Relaxed structures: Fm-3m Ag(111) on P2/c ScTaO4(110)

11 cells of Ag(111) on 2 of ScTaO4(110), with [2-31] along [1-10]; the film is strained by −0.4% and −4.0% in the plane and +1.9% along its normal. The learned potential PET-MAD placed the film on the substrate, for up to three pairs of terminations. DFT then relaxed up to 6 Å on each side of the interface, with the rest of the substrate held and the rest of the film rigid, and the same atoms of each slab alone.

The interface (Ag55O80Sc20Ta20), relaxed in r2SCAN+rVV10:
175
Lattice="-0.1221 7.4342 0 -10.2169 0 0 0 0 43.2" pbc="T T F"
O -8.853 0.898 6.541
O -3.745 0.898 6.541
O -8.394 4.347 6.604
O -3.286 4.347 6.604
Sc -8.621 6.354 7.174
Sc -3.513 6.354 7.174
Ta -8.872 2.64 7.284
Ta -3.764 2.64 7.284
O -5.492 3.022 7.697
O -0.383 3.022 7.697
O -6.865 6.916 7.795
O -1.757 6.916 7.795
O -7.984 2.359 8.919
O -2.876 2.359 8.919
O -9.606 6.033 8.932
O -4.498 6.033 8.932
Ta -6.19 6.923 9.52
Ta -1.082 6.923 9.52
Sc -6.192 3.192 9.568
Sc -1.083 3.192 9.568
O -5.337 1.213 9.768
O -0.229 1.213 9.768
O -7.102 5.03 9.803
O -1.994 5.03 9.803
O -9.549 3.717 10.62
O -4.441 3.717 10.62
O -7.835 7.325 10.573
O -2.727 7.325 10.573
Sc -8.721 1.682 10.834
Sc -3.613 1.682 10.834
Ta -8.745 5.409 10.835
Ta -3.637 5.409 10.835
O -5.266 6.382 11.364
O -0.158 6.382 11.364
O -6.998 2.675 11.488
O -1.889 2.675 11.488
O -7.994 5.328 12.562
O -2.885 5.328 12.562
O -9.679 1.627 12.662
O -4.571 1.627 12.662
Ta -6.202 2.616 13.198
Ta -1.094 2.616 13.198
Sc -6.263 6.332 13.199
Sc -1.155 6.332 13.199
O -7.125 0.713 13.436
O -2.017 0.713 13.436
O -5.439 4.335 13.403
O -0.331 4.335 13.403
O -7.834 2.98 14.261
O -2.725 2.98 14.261
O -9.642 6.793 14.294
O -4.533 6.793 14.294
Ta -8.757 1.078 14.499
Ta -3.648 1.078 14.499
Sc -8.818 4.796 14.498
Sc -3.709 4.796 14.498
O -5.28 2.066 15.034
O -0.171 2.066 15.034
O -7.087 5.8 15.134
O -1.979 5.8 15.134
O -7.994 0.995 16.228
O -2.885 0.995 16.228
O -9.802 4.729 16.328
O -4.693 4.729 16.328
Sc -6.263 1.999 16.864
Sc -1.155 1.999 16.864
Ta -6.324 5.717 16.864
Ta -1.216 5.717 16.864
O -5.439 0.002 17.068
O -0.331 0.002 17.068
O -7.247 3.815 17.101
O -2.139 3.815 17.101
O -7.956 6.082 17.927
O -2.848 6.082 17.927
O -9.642 2.46 17.96
O -4.533 2.46 17.96
Sc -8.818 0.463 18.164
Sc -3.709 0.463 18.164
Ta -8.879 4.179 18.165
Ta -3.77 4.179 18.165
O -5.402 5.168 18.7
O -0.293 5.168 18.7
O -7.087 1.467 18.8
O -1.979 1.467 18.8
O -8.087 4.115 19.876
O -2.981 4.116 19.877
O -9.822 0.401 19.994
O -4.71 0.4 19.997
Ta -6.338 1.371 20.532
Ta -1.229 1.374 20.53
Sc -6.36 5.119 20.526
Sc -1.255 5.121 20.523
O -5.539 3.069 20.74
O -0.435 3.075 20.734
O -7.378 6.895 20.785
O -2.265 6.899 20.791
O -7.986 1.751 21.561
O -2.874 1.754 21.567
O -9.758 5.571 21.607
O -4.643 5.567 21.615
Sc -8.901 3.584 21.773
Sc -3.788 3.585 21.783
Ta -9.019 7.3 21.852
Ta -3.911 7.301 21.854
O -5.478 0.755 22.429
O -0.358 0.782 22.427
O -7.121 4.45 22.434
O -2.007 4.454 22.447
O -4.543 3.672 23.648
O -8.328 7.264 23.568
O -3.227 7.294 23.573
O -9.623 3.708 23.652
Ta -6.247 4.128 24.055
Ta -1.104 4.191 24.063
Sc -6.472 0.438 24.218
Sc -1.371 0.505 24.206
O -6.879 2.434 24.632
O -1.726 2.512 24.692
O -1.029 5.986 24.697
O -6.195 5.888 24.771
Ag -7.579 2.279 26.967
Ag -4.789 2.96 27.044
Ag -3.912 5.645 27.021
Ag -1.132 6.334 27.048
Ag -8.572 7.038 27.04
Ag -2.93 0.905 27.075
Ag -0.133 1.59 27.07
Ag -2.026 3.618 27.072
Ag -9.453 4.302 27.082
Ag -6.695 5.003 27.093
Ag -5.658 0.277 27.16
Ag -6.392 3.349 29.433
Ag -3.606 4.027 29.442
Ag -2.721 6.724 29.45
Ag -7.27 0.652 29.465
Ag -4.481 1.337 29.499
Ag -1.71 1.996 29.478
Ag -9.147 2.672 29.451
Ag -0.831 4.696 29.453
Ag -8.27 5.388 29.459
Ag -5.489 6.05 29.496
Ag -10.172 7.396 29.46
Ag -1.402 0.349 31.852
Ag -8.844 1.025 31.852
Ag -6.069 1.701 31.852
Ag -3.293 2.377 31.852
Ag -0.518 3.053 31.852
Ag -7.959 3.728 31.852
Ag -5.184 4.404 31.852
Ag -2.409 5.08 31.852
Ag -9.85 5.756 31.852
Ag -7.075 6.432 31.852
Ag -4.3 7.108 31.852
Ag -5.757 0.099 34.238
Ag -2.982 0.775 34.238
Ag -0.207 1.451 34.238
Ag -7.648 2.127 34.238
Ag -4.873 2.803 34.238
Ag -2.098 3.478 34.238
Ag -9.539 4.154 34.238
Ag -6.764 4.83 34.238
Ag -3.989 5.506 34.238
Ag -1.213 6.182 34.238
Ag -8.655 6.857 34.238
Ag -7.331 0.529 36.653
Ag -4.556 1.204 36.653
Ag -1.78 1.88 36.653
Ag -9.222 2.556 36.653
Ag -6.447 3.232 36.653
Ag -3.671 3.908 36.653
Ag -0.896 4.584 36.653
Ag -8.338 5.26 36.653
Ag -5.562 5.935 36.653
Ag -2.787 6.611 36.653
Ag -10.229 7.287 36.653

The strained slab of Fm-3m Ag(111) alone (Ag55), relaxed in r2SCAN+rVV10:
55
Lattice="-0.1221 7.4342 0 -10.2169 0 0 0 0 23.04" pbc="T T F"
Ag -5.681 0.231 6.73
Ag -2.903 0.906 6.724
Ag -0.13 1.582 6.724
Ag -7.573 2.257 6.715
Ag -4.797 2.936 6.721
Ag -2.021 3.61 6.724
Ag -9.461 4.286 6.726
Ag -6.686 4.961 6.726
Ag -3.911 5.636 6.719
Ag -1.135 6.313 6.722
Ag -8.578 6.988 6.721
Ag -7.263 0.652 9.134
Ag -4.485 1.331 9.141
Ag -1.71 2.005 9.137
Ag -9.152 2.68 9.134
Ag -6.378 3.353 9.132
Ag -3.602 4.032 9.133
Ag -0.825 4.706 9.137
Ag -8.268 5.383 9.137
Ag -5.491 6.056 9.139
Ag -2.717 6.734 9.133
Ag -10.159 7.41 9.135
Ag -1.404 0.394 11.524
Ag -8.845 1.069 11.524
Ag -6.07 1.745 11.524
Ag -3.295 2.421 11.524
Ag -0.519 3.097 11.524
Ag -7.961 3.773 11.524
Ag -5.186 4.449 11.524
Ag -2.41 5.124 11.524
Ag -9.852 5.8 11.524
Ag -7.076 6.476 11.524
Ag -4.301 7.152 11.524
Ag -5.759 0.143 13.91
Ag -2.983 0.819 13.91
Ag -0.208 1.495 13.91
Ag -7.65 2.171 13.91
Ag -4.874 2.847 13.91
Ag -2.099 3.523 13.91
Ag -9.541 4.199 13.91
Ag -6.765 4.874 13.91
Ag -3.99 5.55 13.91
Ag -1.215 6.226 13.91
Ag -8.656 6.902 13.91
Ag -7.332 0.573 16.325
Ag -4.557 1.249 16.325
Ag -1.782 1.925 16.325
Ag -9.223 2.6 16.325
Ag -6.448 3.276 16.325
Ag -3.673 3.952 16.325
Ag -0.897 4.628 16.325
Ag -8.339 5.304 16.325
Ag -5.564 5.98 16.325
Ag -2.788 6.655 16.325
Ag -10.23 7.331 16.325
